Relaxed structures from a DFT study of randomly placed interstitial C atoms in RuAl (Pm-3m); 2.8 per 100 lattice sites

They can include metastable forms, forms that only their symmetry keeps from distorting, and reference structures, such as a clean host or a free molecule. Many lattices were held, and may come from another functional. Learned potentials proposed many of the starting structures, and made any amorphous part.

A periodic cell (106 Al, 6 C and 106 Ru atoms), relaxed in PBEsol with the lattice free:
218
Lattice="0.0009 -12.0685 5.9558 2.9971 -6.0297 -11.9018 14.9707 3.0132 2.9725" pbc="T T T"
Ru 3.031 -6.04 -11.857
Al 4.536 -7.979 -10.428
C 4.463 -6.053 -10.435
Ru 2.946 -9.171 -8.98
Ru 3.01 -6.133 -9.016
Ru 5.918 -6.146 -8.985
Ru 8.965 -5.972 -8.994
Ru 12.015 -6.059 -8.899
Ru 6.079 -9.069 -8.849
Al 4.479 -13.535 -7.452
Al 16.396 -4.575 -7.475
Al 4.522 -10.576 -7.411
Al 7.554 -10.573 -7.402
Al 10.487 -10.557 -7.433
Al 4.478 -7.666 -7.393
Al 7.53 -7.56 -7.406
Al 13.416 -7.566 -7.425
Al 10.486 -7.539 -7.439
Al 4.462 -4.987 -7.391
Al 7.455 -4.558 -7.433
Al 10.505 -4.524 -7.441
Al 13.483 -4.518 -7.443
Ru 2.922 -15.004 -5.972
Ru 5.988 -14.995 -5.995
Ru 2.965 -12.051 -5.977
Ru 6.016 -12.06 -5.951
Ru 8.993 -6.037 -5.99
Ru 11.968 -6.037 -5.953
Ru 2.997 -3.023 -5.978
Ru 5.9 -3.022 -6.009
Ru 8.96 -3.016 -5.999
Ru 11.978 -3.02 -5.96
Ru 15 -3.042 -5.955
Ru 9.022 -12.099 -5.936
Ru 11.971 -12.068 -5.944
Ru 2.978 -9.086 -5.945
Ru 6.015 -9.074 -5.91
Ru 9.02 -9.062 -5.938
Ru 11.961 -9.063 -5.934
Ru 14.899 -9.096 -5.913
Ru 2.929 -6.113 -5.923
Ru 6.038 -6.095 -5.929
Ru 14.911 -6.022 -5.921
C 8.985 -16.6 -4.461
Al 7.062 -16.548 -4.451
Al 4.405 -16.178 -4.514
Al 7.502 -13.562 -4.472
Al 4.464 -13.48 -4.489
Al 4.491 -10.579 -4.482
Al 7.531 -10.564 -4.468
Al 16.425 -10.529 -4.472
Al 7.539 -7.572 -4.463
Al 4.496 -7.546 -4.478
Al 10.472 -7.546 -4.459
Al 1.467 -4.557 -4.474
Al 4.483 -4.552 -4.471
Al 16.461 -4.593 -4.473
Al 7.527 -4.498 -4.511
Al 10.454 -4.54 -4.506
Al 13.45 -4.531 -4.468
Al 13.487 -1.553 -4.478
Al 16.453 -1.561 -4.466
Al 10.479 -1.524 -4.485
Al 10.517 -13.579 -4.44
Al 13.469 -13.537 -4.428
Al 10.481 -10.57 -4.436
Al 13.434 -10.579 -4.428
Al 13.435 -7.551 -4.449
Al 16.406 -7.567 -4.445
Ru 6.074 -5.984 -3.06
Ru 8.95 -15.156 -3.027
Ru 14.996 -15.061 -2.973
Ru 2.932 -12.051 -3.013
Ru 6.041 -12.061 -3.014
Ru 8.996 -12.097 -2.966
Ru 14.963 -12.05 -2.958
Ru 8.973 -9.061 -2.962
Ru 11.964 -9.054 -2.954
Ru 14.93 -9.052 -2.967
Ru 14.944 -6.054 -2.981
Ru 2.963 -6.012 -3.028
Ru 8.989 -6.029 -2.988
Ru 11.955 -6.044 -2.979
Ru 11.939 -3.076 -3.024
Ru 14.998 -3.086 -3.012
Ru 2.966 -3.02 -3.023
Ru 6.01 -3.005 -3.039
Ru 8.997 -3.022 -2.997
Ru 3 -15.046 -2.868
Ru 5.91 -15.018 -2.883
Ru 12.02 -15.038 -2.923
Ru 11.974 -12.069 -2.94
Ru 3.071 -9.047 -2.916
Ru 5.946 -9.041 -2.914
Al 10.484 -13.572 -1.467
Al 7.508 -13.543 -1.463
Al 16.446 -13.547 -1.476
Al 4.473 -13.248 -1.453
Al 4.498 -10.873 -1.471
Al 7.517 -10.584 -1.48
Al 10.479 -10.565 -1.467
Al 13.469 -10.566 -1.454
Al 1.498 -10.534 -1.483
Al 16.421 -10.541 -1.486
C 4.514 -8.989 -1.474
Al 1.522 -7.536 -1.476
Al 7.51 -7.513 -1.499
Al 10.465 -7.547 -1.486
Al 13.463 -7.537 -1.476
Al 16.439 -7.538 -1.503
Al 4.569 -7.084 -1.54
Al 13.475 -4.595 -1.481
Al 16.447 -4.581 -1.472
Al 1.533 -4.53 -1.511
Al 4.547 -4.467 -1.544
Al 7.502 -4.491 -1.513
Al 10.463 -4.545 -1.5
Al 13.472 -1.946 -1.491
Al 1.478 -1.561 -1.517
Al 10.5 -1.563 -1.521
Al 4.518 -1.503 -1.537
Al 7.507 -1.501 -1.511
C 13.47 -0.003 -1.499
C 4.437 -15.142 -1.44
Al 13.507 -13.552 -1.441
Ru 3.07 -3.027 -0.079
Ru 9.067 -0.029 -0.056
Ru 12.033 -0.005 -0.079
Ru 8.995 -12.064 0.017
Ru 11.986 -12.066 0.043
Ru 3.086 -9.025 -0.045
Ru 5.958 -9.041 -0.045
Ru 8.958 -9.047 0
Ru 11.971 -9.039 0.005
Ru 14.962 -9.032 0.006
Ru 3.03 -6.039 -0.011
Ru 6.067 -5.979 0.027
Ru 8.968 -6.031 -0.014
Ru 11.964 -6.045 -0.004
Ru 14.998 -6.043 0.01
Ru 11.929 -3.09 0.027
Ru 6.025 -2.976 -0.021
Ru 8.99 -3.013 -0.018
Ru 2.895 -0.045 0.018
Ru 14.897 -0.022 -0.039
Ru 5.977 0.07 0.049
Ru 6.045 -12.06 0.075
Ru 15.001 -12.062 0.056
Ru 2.937 -12.041 0.083
Ru 15.002 -3.067 0.062
Al 7.524 -13.572 1.507
Al 1.467 -13.537 1.533
Al 4.482 -13.536 1.53
Al 4.504 -10.569 1.536
Al 7.524 -10.553 1.522
Al 1.484 -10.504 1.533
Al 10.483 -10.546 1.482
Al 13.481 -10.52 1.487
Al 16.43 -10.51 1.519
Al 1.54 -7.534 1.501
Al 4.543 -7.512 1.502
Al 7.498 -7.544 1.497
Al 10.453 -7.522 1.463
Al 13.484 -7.51 1.489
Al 1.926 -4.572 1.522
Al 10.427 -4.57 1.481
Al 13.478 -4.56 1.486
Al 4.585 -4.516 1.489
Al 7.513 -4.489 1.5
Al 4.522 -1.559 1.462
Al 13.417 -1.574 1.463
Al 7.528 -1.499 1.472
Al 10.466 -1.528 1.471
Al 7.917 1.512 1.472
Al 10.526 1.547 1.469
Al 13.457 1.537 1.478
Ru 11.949 -8.992 2.93
Ru 11.918 -3.085 2.928
Ru 11.931 0.014 2.893
Ru 6.014 -12.057 3.012
Ru 9.043 -12.068 2.981
Ru 12.053 -12.072 3.022
Ru 14.924 -12.071 3.047
Ru 2.976 -12.049 3.026
Ru 6.014 -9.056 2.982
Ru 3.018 -9.022 2.964
Ru 9.002 -9.037 2.976
Ru 15.003 -8.982 2.96
Ru 3.071 -6.074 3.032
Ru 6.026 -6.028 2.981
Ru 8.968 -6.037 2.98
Ru 11.967 -6.026 2.963
Ru 15.008 -5.986 2.986
Ru 6.018 -2.987 2.981
Ru 8.978 -3.017 2.98
Ru 14.977 -2.966 3.03
Ru 14.916 -0.109 2.967
Al 10.504 -10.515 4.446
Al 10.493 -7.5 4.445
C 14.955 -1.555 4.442
Al 13.025 -1.53 4.448
Al 7.538 -10.561 4.451
Al 1.491 -10.474 4.464
Al 4.475 -10.544 4.451
Al 13.479 -10.126 4.476
Al 4.56 -7.548 4.467
Al 7.493 -7.548 4.459
Al 13.485 -7.46 4.47
Al 10.448 -4.543 4.464
Al 13.435 -4.533 4.457
Ru 9.032 -8.997 5.912
Ru 14.955 -2.968 5.893
Ru 6.01 -9.126 6.013
Ru 11.948 -8.977 5.983
Ru 14.995 -8.994 6.033
Ru 11.954 -6.014 5.96
Ru 14.959 -5.97 5.96
Al 13.464 -7.502 7.446

A periodic cell (106 Al, 6 C and 106 Ru atoms), relaxed in PBEsol with the lattice free:
218
Lattice="-2.9798 6.0462 -11.9428 2.982 -12.0986 -5.9752 -14.8882 -3.0189 -0.0007" pbc="T T T"
Ru -14.865 -9.052 -17.908
Al -13.383 -7.559 -16.414
Al -10.429 -7.558 -16.381
Al -4.474 -7.514 -16.373
Al -7.48 -4.566 -16.403
Al -4.471 -4.565 -16.411
Al -1.473 -4.571 -16.431
Al -7.496 -7.511 -16.002
Ru -6.023 -3.087 -14.957
Ru -2.954 -3.087 -14.953
Ru -11.904 -9.065 -14.917
Ru -8.98 -9.103 -14.887
Ru -14.883 -6.072 -14.913
Ru -11.902 -6.061 -14.902
Ru -8.997 -6.007 -14.857
Ru -5.939 -6.005 -14.876
Ru -2.958 -6.041 -14.89
Ru 0.016 -6.04 -14.899
Ru -14.924 -3.118 -14.861
Ru -11.869 -3.067 -14.876
Ru -8.942 -3.044 -14.91
Al -4.515 -1.934 -13.45
Al -7.451 1.547 -13.452
Al -13.389 -10.572 -13.449
Al -10.442 -10.588 -13.418
Al -13.392 -7.561 -13.42
Al -10.443 -7.568 -13.394
Al -1.462 -7.571 -13.445
Al -7.46 -7.54 -13.365
Al -4.46 -7.512 -13.422
Al -7.465 -4.556 -13.389
Al -4.452 -4.578 -13.398
Al -13.368 -4.545 -13.414
Al -10.435 -4.538 -13.366
Al -1.471 -4.525 -13.42
Al -1.505 -1.571 -13.406
Al -16.373 -1.513 -13.423
Al -13.397 -1.547 -13.418
Al -10.402 -1.498 -13.416
Al -7.478 -1.54 -13.422
C -4.505 0.004 -13.401
Al -4.474 1.946 -13.433
Ru 0.05 -9.102 -11.997
Ru -14.841 -6.01 -11.953
Ru -14.883 0.021 -12.013
Ru -11.907 0.042 -11.99
Ru -5.924 0.012 -11.972
Ru -3.056 0.015 -12.003
Ru -8.992 3.112 -11.955
Ru -11.945 -9.071 -11.923
Ru -8.951 -9.059 -11.925
Ru -2.958 -9.062 -11.948
Ru -5.992 -9.023 -11.904
Ru -11.921 -6.059 -11.911
Ru -8.955 -6.06 -11.907
Ru -5.934 -6.056 -11.911
Ru -2.894 -6.059 -11.862
Ru -0.042 -6.048 -11.86
Ru -6.007 -3.078 -11.888
Ru -14.911 -3.025 -11.942
Ru -11.912 -3.009 -11.929
Ru -8.943 -3.034 -11.918
Ru -2.976 -3.032 -11.922
Ru -8.899 0.04 -11.922
Ru -14.842 3.062 -11.941
Ru -11.847 3.106 -11.949
Ru -6.028 3.096 -11.921
Ru -2.932 3.091 -11.947
Al -10.431 -10.587 -10.458
Al -7.463 -10.56 -10.476
Al -4.471 -10.553 -10.481
Al -16.369 -1.482 -10.473
Al -13.401 -1.467 -10.481
Al -10.427 -1.473 -10.481
Al -7.457 -1.538 -10.461
Al -4.473 -1.533 -10.454
Al -13.401 1.514 -10.469
Al -10.431 1.517 -10.455
Al -16.341 1.556 -10.458
Al -7.449 1.57 -10.463
Al -4.466 1.582 -10.474
Al -4.45 4.584 -10.467
Al -13.388 -10.624 -10.448
Al -1.442 -7.977 -10.412
Al -10.446 -7.566 -10.413
Al -4.465 -7.586 -10.433
Al -13.386 -7.523 -10.411
Al -7.465 -7.538 -10.406
C -1.475 -6.05 -10.429
Al -10.458 -4.569 -10.436
Al -7.466 -4.6 -10.416
Al -4.441 -4.561 -10.446
Al -13.386 -4.518 -10.431
Al -1.438 -4.119 -10.386
Al -1.486 -1.46 -10.43
Ru -5.967 -12.057 -9.052
Ru -11.919 -12.104 -8.957
Ru -8.923 -12.08 -8.976
Ru -11.945 -9.103 -8.954
Ru -8.937 -9.085 -8.957
Ru -5.953 -9.078 -8.961
Ru -2.905 -6.071 -8.998
Ru -0.045 -6.072 -8.993
Ru -8.974 -3.063 -9.014
Ru -5.902 -3.092 -9.009
Ru -14.879 -2.987 -8.978
Ru -11.906 -2.983 -8.982
Ru -14.888 0.029 -8.988
Ru -11.886 0.033 -8.975
Ru -6.003 0.006 -8.953
Ru -3.022 0.019 -9.014
Ru -8.956 3.044 -8.968
Ru -5.919 3.084 -8.999
Ru -2.969 3.056 -8.989
Ru -3.014 -9.126 -8.929
Ru 0.046 -9.146 -8.916
Ru -11.917 -6.05 -8.878
Ru -8.954 -6.07 -8.906
Ru -5.911 -6.07 -8.942
Ru -14.836 -5.989 -8.859
Ru -3.012 -2.994 -8.911
Ru -8.868 0.022 -8.924
Al -10.401 -10.628 -7.488
Al -7.419 -10.611 -7.496
Al -4.485 -10.61 -7.491
Al -1.499 -10.617 -7.471
Al -13.402 -7.615 -7.459
Al -10.429 -7.631 -7.476
Al -7.43 -7.583 -7.466
Al -1.512 -7.644 -7.454
Al 1.467 -7.617 -7.465
Al -7.432 -4.602 -7.473
Al -10.432 -4.502 -7.486
Al -13.38 -4.448 -7.47
Al -7.402 -1.937 -7.515
Al -10.403 -1.492 -7.515
Al -4.464 -1.525 -7.464
Al -1.503 -1.468 -7.485
Al -13.41 -1.444 -7.517
C -7.437 -0.002 -7.51
Al -4.452 1.549 -7.507
Al -1.503 1.522 -7.54
Al -10.434 1.557 -7.46
Al -7.449 1.926 -7.473
Al -10.417 -13.565 -7.44
Al 1.491 -10.605 -7.418
Al -4.469 -7.587 -7.436
Al -4.442 -4.576 -7.44
Al -1.489 -4.527 -7.448
Ru -11.911 -2.91 -6.056
Ru -8.868 0.018 -6.065
Ru -6.011 0.009 -6.082
Ru -5.897 -12.166 -5.97
Ru -3.039 -12.165 -5.985
Ru -11.9 -12.112 -5.968
Ru -8.885 -12.103 -5.969
Ru -0.041 -12.097 -5.967
Ru -11.914 -9.18 -6.033
Ru -8.888 -9.135 -6.011
Ru -5.96 -9.122 -5.971
Ru -2.996 -9.143 -5.965
Ru -0.019 -9.12 -5.969
Ru -5.983 -6.081 -5.967
Ru -2.967 -6.088 -5.971
Ru -0.047 -6.114 -6.007
Ru -5.9 -3.083 -5.958
Ru -8.932 -3.037 -5.999
Ru -2.928 -3.019 -5.98
Ru -14.922 -2.946 -6.035
Ru -14.904 0.014 -5.991
Ru -11.886 0.03 -5.998
Ru -2.996 0.016 -6.015
Ru -11.908 -6.053 -5.897
Ru -9.027 -6.082 -5.917
Ru 0.089 -3.011 -5.924
Al -7.427 -1.541 -4.562
Al -10.401 -10.668 -4.47
Al -7.443 -10.6 -4.469
Al -13.409 -7.995 -4.486
Al -10.428 -8.023 -4.474
Al 1.475 -7.652 -4.488
Al -7.427 -7.608 -4.475
Al -4.481 -7.582 -4.49
Al -1.515 -7.628 -4.489
C -10.379 -6.076 -4.479
C -13.411 -6.037 -4.512
Al -4.422 -4.591 -4.499
Al -1.492 -4.556 -4.496
Al -7.431 -4.545 -4.491
Al -13.4 -4.081 -4.502
Al -10.488 -4.133 -4.495
Al -4.451 -1.495 -4.535
Al -13.407 -1.419 -4.499
Al -10.409 -1.447 -4.512
Al -1.488 -1.442 -4.512
Al -4.437 1.484 -4.526
Al -1.489 1.51 -4.499
Ru -11.903 -6.048 -3.083
Ru -5.897 -3.061 -3.053
Ru -2.969 -2.975 -3.05
Ru 0.112 -2.959 -3.067
Ru -5.918 0.044 -3.09
Ru -9.015 -6.059 -3.046
Ru -5.951 -6.059 -2.991
Ru -14.913 -2.957 -2.955
Ru -8.925 -3.031 -3.001
Ru -2.974 0.014 -3.005
Ru -2.93 -6.065 -2.91
Ru -0.087 -6.11 -2.908
Ru -11.912 -2.918 -2.934
Al -7.402 -1.478 -1.939
Al -4.462 -1.489 -1.558
Al -13.377 -4.456 -1.481
Al -10.416 -4.485 -1.49
Al -7.417 -4.54 -1.524
Al -10.397 -1.467 -1.523
Al -1.501 -1.433 -1.484
C -7.442 -1.514 -0.011

A periodic cell (106 Al, 6 C and 106 Ru atoms), relaxed in PBEsol with the lattice free:
218
Lattice="0.0054 -5.9839 12.01 -8.9563 8.9946 6.0103 -11.9448 -8.9909 -3.0154" pbc="T T T"
Al -10.459 -7.445 -1.523
Al -13.43 -7.458 -1.441
Ru -14.941 -5.963 0.045
Ru -11.914 -5.951 0.049
Ru -8.881 -6.027 0.011
Ru -8.979 -3.024 -0.04
Ru -5.929 -3.018 -0.008
Ru -0.057 -0.041 -0.007
Ru -11.854 -8.91 0.058
Al -13.438 -7.486 1.509
Al -16.466 -4.481 1.492
Al -13.447 -4.464 1.516
Al -10.431 -4.48 1.509
Al -7.466 -4.469 1.53
Al -4.473 -4.449 1.506
Al -10.409 -1.486 1.5
Al -7.466 -1.508 1.475
Al -4.499 -1.478 1.53
Al -4.48 1.51 1.53
Al -10.433 -7.437 1.575
Al -13.413 -1.491 1.899
Al -1.473 -1.385 1.94
Al -7.465 -7.467 1.955
Ru -11.909 -9.01 2.983
Ru -5.894 -5.941 3.04
Ru -17.967 -2.96 2.978
Ru -15.033 -2.974 2.981
Ru -11.864 -2.989 3.003
Ru -8.95 -2.99 3.01
Ru -5.973 -2.99 3.001
Ru -17.996 0.003 2.951
Ru -14.947 0.032 2.989
Ru -11.889 0.043 3.042
Ru -8.939 0.001 3.01
Ru -5.99 0.011 3.005
Ru -8.943 2.991 3.023
Ru -5.982 2.994 3.007
Ru -8.981 -9.003 3.107
Ru -14.908 -5.968 3.057
Ru -12.032 -5.961 3.085
Ru -9.011 -5.945 3.094
Ru -3.04 -2.958 3.068
Ru -3.044 0.066 3.072
Al -16.472 1.553 4.093
Al -13.461 -10.565 4.47
Al -10.458 -10.527 4.509
Al -13.486 -7.909 4.487
Al -10.496 -7.506 4.518
C -13.496 -5.972 4.477
Al -7.457 -4.489 4.514
Al -4.456 -4.468 4.52
Al -16.486 -4.441 4.505
Al -13.476 -4.04 4.522
Al -10.427 -1.49 4.522
Al -7.452 -1.519 4.494
Al -4.538 -1.491 4.516
Al -19.396 -1.447 4.526
Al -16.467 -1.449 4.47
Al -13.471 -1.418 4.543
Al -13.426 1.526 4.494
Al -10.419 1.494 4.529
Al -7.462 1.513 4.516
Al -4.529 1.538 4.535
Al -13.402 4.48 4.521
Al -10.435 4.514 4.46
Al -7.448 4.507 4.49
Al -7.418 -7.475 4.57
Al -10.448 -4.449 4.553
Al -1.485 -1.474 4.572
Ru -14.914 -5.969 5.919
Ru -12.06 -5.94 5.924
Ru -11.951 -12.015 5.973
Ru -15.008 -9.064 6.014
Ru -11.972 -9.088 5.983
Ru -5.917 -5.956 5.969
Ru -8.937 -3.021 6.014
Ru -5.976 -3.007 6.009
Ru -2.99 -2.993 5.994
Ru -17.922 -2.922 6.004
Ru -15.002 -2.883 6.038
Ru -11.922 -2.937 6.043
Ru -11.99 -0.006 5.989
Ru -8.906 -0.035 5.978
Ru -5.992 -0.006 6.016
Ru -3.059 -0.028 5.971
Ru -17.858 0.113 6.021
Ru -15.008 0.103 6.028
C -16.411 1.543 6.029
Ru -14.96 2.964 6.028
Ru -6 3.018 6.019
Ru -11.893 6.104 5.967
Ru -8.981 6.107 5.955
C -10.441 7.535 6
Ru -8.958 -8.924 6.073
Ru -8.989 -6.054 6.074
Ru -11.892 3.033 6.072
Ru -9.018 3.043 6.076
Al -13.536 -7.54 7.424
Al -13.463 -10.544 7.493
Al -10.481 -10.524 7.469
Al -16.459 -7.497 7.463
Al -10.886 -7.5 7.469
C -8.955 -7.502 7.51
Al -7.024 -7.499 7.503
Al -4.394 -7.491 7.466
Al -10.455 -4.466 7.491
Al -7.434 -4.508 7.497
Al -4.466 -4.484 7.474
Al -1.483 -4.497 7.461
Al -16.466 -4.45 7.464
Al -13.474 -4.422 7.484
Al -19.352 -1.461 7.54
Al -13.444 -1.482 7.524
Al -10.413 -1.545 7.529
Al -7.458 -1.534 7.511
Al -4.503 -1.529 7.498
Al -10.431 1.083 7.522
Al -13.421 1.487 7.548
Al -7.458 1.481 7.508
Al -4.519 1.479 7.506
C -10.439 3.017 7.51
Al -7.447 4.555 7.519
Al -16.448 -1.444 7.57
Al -10.43 4.94 7.567
Ru -14.996 -9.057 8.946
Ru -8.956 -8.933 8.933
Ru -8.947 -6.068 8.933
Ru -14.986 -5.943 8.903
Ru -11.859 3.02 8.943
Ru -8.997 3.015 8.947
Ru -11.953 -12.02 8.993
Ru -8.996 -11.896 8.954
Ru -11.957 -9.079 8.997
Ru -5.898 -9.032 9.027
Ru -17.904 -5.99 8.969
Ru -5.916 -5.957 9.035
Ru -3 -5.95 8.95
Ru -11.961 -5.916 8.96
Ru -8.933 -3.05 9.016
Ru -20.878 -2.998 8.99
Ru -17.902 -2.981 9.015
Ru -14.946 -2.983 8.998
Ru -11.936 -3.005 9.001
Ru -5.971 -3.031 9.005
Ru -2.995 -3.021 8.994
Ru -5.982 -0.028 9.005
Ru -5.983 3.008 8.994
Ru -8.898 -0.056 9.054
Ru -14.875 -0.026 9.073
Ru -11.959 -0.049 9.059
Ru -8.878 6.04 9.091
Al -13.481 -7.491 10.05
Al -16.43 -7.484 10.443
Al -13.456 -10.528 10.5
Al -10.462 -10.493 10.507
Al -7.448 -10.462 10.486
Al -10.468 -7.495 10.473
Al -7.419 -7.5 10.521
Al -4.47 -7.47 10.474
Al -19.37 -4.478 10.467
Al -16.421 -4.488 10.485
Al -13.458 -4.479 10.471
Al -10.442 -4.515 10.495
Al -7.452 -4.524 10.521
Al -4.453 -4.491 10.524
Al -1.489 -4.493 10.471
Al -13.403 -1.572 10.529
Al -7.439 -1.553 10.524
Al -4.516 -1.568 10.51
Al -16.405 -1.508 10.533
Al -10.425 -1.546 10.513
Al -13.392 1.506 10.516
Al -10.421 1.47 10.503
Al -7.447 1.5 10.497
Al -10.43 4.532 10.522
Al -7.422 4.5 10.516
Ru -14.877 -8.912 11.99
Ru -12.007 -8.914 12.001
C -13.437 -7.489 11.981
Ru -12.004 -6.053 11.988
Ru -17.885 -5.981 11.962
Ru -14.864 -6.049 11.98
Ru -8.97 -6.008 11.971
Ru -5.932 -5.988 12.015
Ru -2.916 -6.03 12.027
Ru -11.913 -3.058 12.005
Ru -17.902 -2.968 11.997
Ru -14.914 -3.032 12.003
Ru -8.945 -3.028 12.004
Ru -5.964 -3.025 12.019
Ru -2.984 -3.038 12.023
Ru -14.86 -0.042 11.975
Ru -11.905 -0.026 11.988
Ru -8.927 -0.023 11.989
Ru -5.966 -0.016 11.996
Ru -11.91 3.006 11.962
Ru -8.932 3.004 11.963
Al -10.421 1.501 13.427
Al -16.462 -7.453 13.493
Al -19.399 -4.474 13.469
Al -16.432 -4.477 13.451
Al -13.412 -4.483 13.529
Al -10.419 -4.504 13.51
Al -7.466 -4.508 13.503
Al -16.373 -1.498 13.49
Al -13.391 -1.532 13.464
Al -10.428 -1.531 13.487
Al -7.435 -1.534 13.486
Al -4.476 -1.523 13.516
Al -7.437 1.507 13.471
Ru -8.898 -0.038 14.941
Ru -8.905 3.046 14.938
Ru -11.911 -2.998 15.035
Ru -14.875 -2.944 14.98
Ru -11.954 -0.039 14.96
Ru -5.94 0.006 14.977
Al -10.421 1.506 16.07
Al -7.444 1.523 16.424
